Relaxed structures: Im-3m V(100) on Cmcm HfSi2(001)

9 cells of V(100) on 3 of HfSi2(001), with [031] along [310]; the film is strained by +3.4% and −3.6% in the plane and +0.4% along its normal. The learned potential PET-MAD placed the film on the substrate, for up to three pairs of terminations. DFT then relaxed up to 6 Å on each side of the interface, with the rest of the substrate held and the rest of the film rigid, and the same atoms of each slab alone.

The interface (Hf21Si42V72), relaxed in r2SCAN+rVV10:
135
Lattice="5.4742 7.271 0 -5.4742 7.271 0 0 0 38.4" pbc="T T F"
Si -3.645 6.727 7.677
Si 0.005 6.727 7.677
Si 3.654 6.727 7.677
Hf 0.001 1.518 7.942
Hf -1.823 8.789 7.942
Hf 1.826 8.789 7.942
Si -1.819 3.585 7.953
Si 1.83 3.585 7.953
Si 0.005 10.856 7.953
Si 0.002 3.642 9.628
Hf -1.823 5.769 9.6
Hf 1.826 5.769 9.6
Si -1.822 10.913 9.628
Si 1.827 10.913 9.628
Hf 0.002 13.04 9.6
Si -3.648 7.995 9.669
Si 0.001 7.995 9.669
Si 3.651 7.995 9.669
Hf 0.001 1.536 11.497
Si -1.822 3.64 11.508
Si 1.827 3.64 11.508
Si -3.648 6.465 11.479
Si 0.002 6.465 11.479
Si 3.651 6.465 11.479
Hf -1.824 8.807 11.497
Hf 1.825 8.807 11.497
Si 0.002 10.911 11.508
Si 0 3.636 13.301
Hf -1.825 5.737 13.301
Hf 1.825 5.737 13.301
Si -3.649 8.047 13.301
Si 0 8.047 13.301
Si 3.649 8.047 13.301
Si -1.825 10.908 13.301
Si 1.825 10.908 13.301
Hf 0 13.007 13.301
Si -3.592 6.492 15.146
Si 3.642 6.459 15.135
Hf -1.844 8.806 15.133
Si 0.056 10.944 15.118
Hf 0.007 1.466 15.15
Si -1.801 3.6 15.182
Si 1.785 3.638 15.156
Si -0.027 6.468 15.155
Hf 1.78 8.77 15.153
Si -1.713 11.115 16.71
Si 1.833 10.94 16.872
Hf 1.81 5.751 16.99
Si -0.145 7.869 17.015
Si 3.555 7.941 16.974
Hf 0.073 13.094 16.975
Si 0.031 3.505 17.052
Hf -1.779 5.63 17.11
Si -3.505 7.851 17.078
Hf -2.875 9.967 18.645
Hf -0.027 1.197 18.703
Hf 1.545 8.988 18.666
Si -1.604 3.435 19.129
Si -0.468 11.362 19.073
Si -3.567 6.256 19.152
Si 3.264 6.819 19.176
Si -1.029 7.617 19.244
Si 0.684 4.859 19.265
V -1.424 5.521 20.414
V 1.704 11.219 20.425
V -0.179 13.511 20.418
V 2.9 4.725 20.468
V 1.099 7.032 20.496
V -3.155 8.134 20.642
V -0.701 9.561 20.633
V 0.421 2.989 20.742
V 3.489 8.769 20.709
V -3.507 5.935 21.889
V -0.421 11.566 21.937
V 0.142 1.044 22.036
V -1.706 3.541 21.994
V 0.75 5.105 21.966
V 3.193 6.674 21.951
V -1.046 7.516 21.981
V 1.383 9.133 21.956
V -2.865 9.985 22.035
V -1.389 5.522 23.443
V 1.056 7.09 23.438
V 1.69 11.19 23.426
V -0.157 13.552 23.414
V 0.449 3.112 23.522
V 2.908 4.714 23.45
V -3.192 7.929 23.481
V 3.472 8.738 23.469
V -0.719 9.553 23.467
V 0.149 1.057 24.988
V -1.682 3.508 24.986
V 0.753 5.121 24.987
V -3.502 5.912 24.954
V 3.19 6.712 24.959
V -1.064 7.517 24.971
V 1.373 9.145 24.957
V -2.885 9.968 25.004
V -0.439 11.574 24.964
V 0.455 3.092 26.431
V 2.888 4.708 26.431
V -1.369 5.516 26.431
V 1.064 7.132 26.431
V -3.194 7.939 26.431
V 3.497 8.747 26.431
V -0.761 9.555 26.431
V 1.672 11.171 26.431
V -0.153 13.595 26.431
V 0.15 1.073 27.96
V -1.675 3.496 27.96
V 0.758 5.112 27.96
V -3.5 5.92 27.96
V 3.191 6.728 27.96
V -1.067 7.536 27.96
V 1.366 9.151 27.96
V -2.891 9.959 27.96
V -0.458 11.575 27.96
V 0.453 3.089 29.46
V 2.886 4.705 29.46
V -1.371 5.513 29.46
V 1.062 7.129 29.46
V -3.196 7.937 29.46
V 3.495 8.745 29.46
V -0.763 9.553 29.46
V 1.67 11.168 29.46
V -0.155 13.592 29.46
V 0.149 1.067 30.804
V -1.675 3.491 30.804
V 0.758 5.106 30.804
V -3.5 5.914 30.804
V 3.191 6.722 30.804
V -1.067 7.53 30.804
V 1.366 9.146 30.804
V -2.892 9.954 30.804
V -0.459 11.57 30.804

The strained slab of Im-3m V(100) alone (V72), relaxed in r2SCAN+rVV10:
72
Lattice="5.4742 7.271 0 -5.4742 7.271 0 0 0 24" pbc="T T F"
V 0.456 3.054 6.944
V 2.889 4.67 6.944
V -1.368 5.478 6.944
V 1.065 7.094 6.944
V -3.193 7.902 6.944
V 3.498 8.709 6.944
V -0.76 9.517 6.944
V 1.673 11.133 6.944
V -0.152 13.557 6.944
V 0.153 1.038 8.244
V -1.671 3.462 8.244
V 0.762 5.077 8.244
V -3.496 5.885 8.244
V 3.195 6.693 8.244
V -1.063 7.501 8.244
V 1.37 9.117 8.244
V -2.888 9.925 8.244
V -0.455 11.541 8.244
V 0.459 3.06 9.738
V 2.892 4.676 9.738
V -1.366 5.484 9.738
V 1.067 7.1 9.738
V -3.191 7.908 9.738
V 3.5 8.715 9.738
V -0.757 9.523 9.738
V 1.675 11.139 9.738
V -0.149 13.563 9.738
V 0.156 1.042 11.269
V -1.669 3.466 11.269
V 0.764 5.082 11.269
V -3.493 5.89 11.269
V 3.197 6.697 11.269
V -1.06 7.505 11.269
V 1.373 9.121 11.269
V -2.885 9.929 11.269
V -0.452 11.545 11.269
V 0.46 3.063 12.724
V 2.893 4.678 12.724
V -1.364 5.486 12.724
V 1.069 7.102 12.724
V -3.189 7.91 12.724
V 3.502 8.718 12.724
V -0.756 9.526 12.724
V 1.677 11.142 12.724
V -0.148 13.565 12.724
V 0.155 1.043 14.254
V -1.67 3.467 14.254
V 0.763 5.082 14.254
V -3.495 5.89 14.254
V 3.196 6.698 14.254
V -1.062 7.506 14.254
V 1.371 9.122 14.254
V -2.886 9.93 14.254
V -0.453 11.546 14.254
V 0.458 3.06 15.753
V 2.891 4.676 15.753
V -1.366 5.484 15.753
V 1.067 7.099 15.753
V -3.191 7.907 15.753
V 3.5 8.715 15.753
V -0.758 9.523 15.753
V 1.675 11.139 15.753
V -0.15 13.562 15.753
V 0.154 1.038 17.097
V -1.67 3.461 17.097
V 0.763 5.077 17.097
V -3.495 5.885 17.097
V 3.196 6.693 17.097
V -1.062 7.501 17.097
V 1.371 9.116 17.097
V -2.887 9.924 17.097
V -0.454 11.54 17.097
